Relaxed structures: R-3m NaInSe2(11-20) on P-3m1 ZrS2(0001)

2 cells of NaInSe2(11-20) on 8 of ZrS2(0001), with [1-10-1] along [11-20]; the film is strained by +2.7% and −4.0% in the plane and +1.1% along its normal. The learned potential PET-MAD placed the film on the substrate, for up to three pairs of terminations. DFT then relaxed up to 6 Å on each side of the interface, with the rest of the substrate held and the rest of the film rigid, and the same atoms of each slab alone.

The interface (24 In, 24 Na, 64 S, 48 Se and 32 Zr atoms), relaxed in r2SCAN+rVV10:
192
Lattice="-7.3558 0 0 3.6779 -12.7406 0 0 0 60.48" pbc="T T F"
S -1.84 -11.686 7.428
S 1.838 -11.686 7.428
S -3.679 -8.501 7.428
S -0.001 -8.501 7.428
S -5.518 -5.316 7.428
S -1.84 -5.316 7.428
S -3.679 -2.131 7.428
S -0.001 -2.131 7.428
Zr -1.843 -9.568 8.867
Zr 1.835 -9.568 8.867
Zr -3.681 -6.383 8.867
Zr -0.004 -6.383 8.867
Zr -5.52 -3.198 8.867
Zr -1.843 -3.198 8.867
Zr -3.682 -0.013 8.867
Zr -0.004 -0.013 8.867
S -3.678 -10.621 10.3
S 0 -10.621 10.3
S -1.839 -7.436 10.3
S 1.839 -7.436 10.3
S -3.678 -4.251 10.3
S 0 -4.251 10.3
S -5.517 -1.066 10.3
S -1.839 -1.066 10.3
S -1.839 -11.679 13.222
S 1.839 -11.679 13.222
S -3.678 -8.494 13.222
S 0 -8.494 13.222
S -5.517 -5.309 13.222
S -1.839 -5.309 13.222
S -3.678 -2.123 13.222
S 0 -2.123 13.222
Zr -1.839 -9.555 14.663
Zr 1.839 -9.555 14.663
Zr -3.678 -6.37 14.663
Zr 0 -6.37 14.663
Zr -5.517 -3.185 14.663
Zr -1.839 -3.185 14.663
Zr -3.678 0 14.663
Zr 0 0 14.663
S -3.678 -10.617 16.104
S 0 -10.617 16.104
S -1.839 -7.432 16.104
S 1.839 -7.432 16.104
S -3.678 -4.247 16.104
S 0 -4.247 16.104
S -5.517 -1.062 16.104
S -1.839 -1.062 16.104
S -1.839 -11.679 19.079
S 1.839 -11.679 19.079
S -3.678 -8.494 19.079
S 0 -8.494 19.079
S -5.517 -5.309 19.079
S -1.839 -5.309 19.079
S -3.678 -2.123 19.079
S 0 -2.123 19.079
Zr -1.839 -9.555 20.519
Zr 1.839 -9.555 20.519
Zr -3.678 -6.37 20.519
Zr 0 -6.37 20.519
Zr -5.517 -3.185 20.519
Zr -1.839 -3.185 20.519
Zr -3.678 0 20.519
Zr 0 0 20.519
S -3.678 -10.617 21.96
S 0 -10.617 21.96
S -1.839 -7.432 21.96
S 1.839 -7.432 21.96
S -3.678 -4.247 21.96
S 0 -4.247 21.96
S -5.517 -1.062 21.96
S -1.839 -1.062 21.96
S -1.829 -11.649 24.873
S 1.826 -11.649 24.886
S -3.687 -8.467 24.903
S 0.007 -8.473 24.906
S -5.503 -5.292 24.927
S -1.843 -5.306 24.9
S -3.687 -2.125 24.892
S 0.017 -2.106 24.878
Zr -3.676 -12.71 26.312
Zr -1.85 -9.537 26.32
Zr 1.848 -9.545 26.345
Zr -0.003 -6.352 26.348
Zr -1.815 -3.163 26.314
Zr -3.681 -0.001 26.306
Zr -3.666 -6.361 26.359
Zr -5.534 -3.163 26.355
S -1.836 -1.042 27.749
S -3.676 -10.603 27.765
S -0.009 -10.606 27.799
S -1.836 -7.423 27.791
S 1.842 -7.423 27.802
S -3.657 -4.225 27.808
S -0.007 -4.213 27.768
S -5.517 -1.015 27.758
Se 1.766 -12.146 30.748
Na -0.885 -10.533 30.685
Na -2.749 -4.186 30.685
Se -3.492 -8.89 30.785
Se -0.139 -5.829 30.787
Se -5.408 -2.582 30.757
In 1.863 -7.359 31.234
In 0.019 -0.991 31.273
Na -3.659 -0.99 32.619
In 2.8 -10.536 32.683
Na -1.818 -7.361 32.706
In 0.917 -4.186 32.697
Se -2.345 -12.083 32.884
Se 0.578 -9.007 32.877
Se -4.211 -5.711 32.878
Se -1.293 -2.636 32.887
Se 1.634 -12.072 34.815
Se -3.419 -9.012 34.827
Se -0.217 -5.707 34.828
Se -5.271 -2.645 34.82
Na -0.891 -10.546 34.94
In 1.861 -7.36 34.896
Na -2.745 -4.17 34.941
In 0.021 -0.988 34.906
Se -2.464 -12.224 36.858
In 2.78 -10.546 36.858
Se 0.665 -8.861 36.857
Na -1.818 -7.356 36.857
Se -4.303 -5.854 36.858
In 0.941 -4.176 36.858
Se -1.174 -2.491 36.857
Na -3.657 -0.986 36.857
Se 1.585 -12.047 38.87
Na -0.899 -10.541 38.869
Se -3.383 -9.039 38.87
In 1.86 -7.361 38.871
Se -0.254 -5.676 38.87
Na -2.738 -4.171 38.869
Se -5.222 -2.669 38.87
In 0.021 -0.991 38.871
Se -2.464 -12.224 40.883
In 2.78 -10.546 40.883
Se 0.665 -8.861 40.882
Na -1.818 -7.356 40.882
Se -4.303 -5.854 40.883
In 0.941 -4.176 40.883
Se -1.174 -2.491 40.882
Na -3.657 -0.986 40.882
Se 1.585 -12.047 42.895
Na -0.899 -10.541 42.894
Se -3.383 -9.039 42.895
In 1.86 -7.361 42.895
Se -0.254 -5.676 42.895
Na -2.738 -4.171 42.894
Se -5.222 -2.669 42.895
In 0.021 -0.991 42.895
Se -2.464 -12.224 44.908
In 2.78 -10.546 44.908
Se 0.665 -8.861 44.907
Na -1.818 -7.356 44.907
Se -4.303 -5.854 44.908
In 0.941 -4.176 44.908
Se -1.174 -2.491 44.907
Na -3.657 -0.986 44.907
Se 1.585 -12.047 46.919
Na -0.899 -10.541 46.919
Se -3.383 -9.039 46.92
In 1.86 -7.361 46.92
Se -0.254 -5.676 46.919
Na -2.738 -4.171 46.919
Se -5.222 -2.669 46.92
In 0.021 -0.991 46.92
Na -1.819 -7.359 48.819
Na -3.657 -0.988 48.819
In 2.778 -10.546 48.857
In 0.939 -4.176 48.857
Se -2.517 -12.194 48.97
Se 0.719 -8.894 48.971
Se -4.356 -5.824 48.97
Se -1.12 -2.524 48.971
Se 1.497 -12.202 50.882
Se -3.298 -8.889 50.883
Se -0.342 -5.831 50.882
Se -5.137 -2.518 50.883
Na -0.9 -10.544 51.127
Na -2.739 -4.174 51.127
In 1.858 -7.36 51.175
In 0.019 -0.99 51.175
In 2.775 -10.545 52.517
In 0.936 -4.174 52.517
Na -1.822 -7.362 52.883
Na -3.661 -0.991 52.883
Se -2.615 -12.083 53.089
Se 0.81 -9.005 53.087
Se -4.454 -5.713 53.089
Se -1.029 -2.635 53.087

The strained slab of R-3m NaInSe2(11-20) alone (24 In, 24 Na and 48 Se atoms), relaxed in r2SCAN+rVV10:
96
Lattice="-7.3558 0 0 3.6779 -12.7406 0 0 0 35.84" pbc="T T F"
Se 1.734 -12.185 6.72
Se -3.53 -8.893 6.72
Se -0.105 -5.815 6.72
Se -5.369 -2.523 6.72
Na -0.9 -10.541 6.926
Na -2.739 -4.171 6.926
In 1.857 -7.356 7.292
In 0.018 -0.986 7.292
In 2.78 -10.541 8.635
In 0.941 -4.171 8.635
Na -1.815 -7.353 8.68
Na -3.653 -0.983 8.68
Se -2.374 -12.07 8.926
Se 0.582 -9.011 8.926
Se -4.213 -5.7 8.926
Se -1.257 -2.641 8.926
Se 1.642 -12.075 10.838
Se -3.433 -9.004 10.839
Se -0.197 -5.705 10.838
Se -5.272 -2.633 10.839
Na -0.896 -10.539 10.989
In 1.861 -7.356 10.952
Na -2.735 -4.168 10.989
In 0.022 -0.986 10.952
Se -2.461 -12.22 12.889
In 2.782 -10.541 12.889
Se 0.668 -8.857 12.888
Na -1.815 -7.352 12.888
Se -4.3 -5.85 12.889
In 0.944 -4.171 12.889
Se -1.171 -2.487 12.888
Na -3.654 -0.981 12.888
Se 1.588 -12.042 14.901
Na -0.896 -10.537 14.9
Se -3.381 -9.035 14.901
In 1.863 -7.356 14.902
Se -0.251 -5.672 14.901
Na -2.735 -4.167 14.9
Se -5.22 -2.664 14.901
In 0.024 -0.986 14.902
Se -2.461 -12.22 16.914
In 2.782 -10.541 16.914
Se 0.668 -8.857 16.913
Na -1.815 -7.352 16.913
Se -4.3 -5.85 16.914
In 0.944 -4.171 16.914
Se -1.171 -2.487 16.913
Na -3.654 -0.981 16.913
Se 1.588 -12.042 18.925
Na -0.896 -10.537 18.925
Se -3.381 -9.035 18.926
In 1.863 -7.356 18.927
Se -0.251 -5.672 18.925
Na -2.735 -4.167 18.925
Se -5.22 -2.664 18.926
In 0.024 -0.986 18.927
Se -2.461 -12.22 20.939
In 2.782 -10.541 20.939
Se 0.668 -8.857 20.938
Na -1.815 -7.352 20.938
Se -4.3 -5.85 20.939
In 0.944 -4.171 20.939
Se -1.171 -2.487 20.938
Na -3.654 -0.981 20.938
Se 1.588 -12.042 22.951
Na -0.896 -10.537 22.95
Se -3.381 -9.035 22.951
In 1.863 -7.356 22.951
Se -0.251 -5.672 22.951
Na -2.735 -4.167 22.95
Se -5.22 -2.664 22.951
In 0.024 -0.986 22.951
In 2.781 -10.541 24.888
Na -1.816 -7.354 24.85
In 0.942 -4.171 24.888
Na -3.655 -0.984 24.85
Se -2.514 -12.19 25.001
Se 0.722 -8.889 25.002
Se -4.353 -5.819 25.001
Se -1.117 -2.519 25.002
Se 1.5 -12.197 26.913
Se -3.295 -8.884 26.914
Se -0.339 -5.827 26.913
Se -5.134 -2.514 26.914
Na -0.898 -10.539 27.158
In 1.86 -7.355 27.206
Na -2.736 -4.169 27.158
In 0.022 -0.985 27.206
In 2.778 -10.54 28.548
In 0.939 -4.17 28.548
Na -1.819 -7.357 28.915
Na -3.658 -0.987 28.915
Se -2.612 -12.079 29.12
Se 0.813 -9 29.119
Se -4.451 -5.708 29.12
Se -1.026 -2.63 29.119
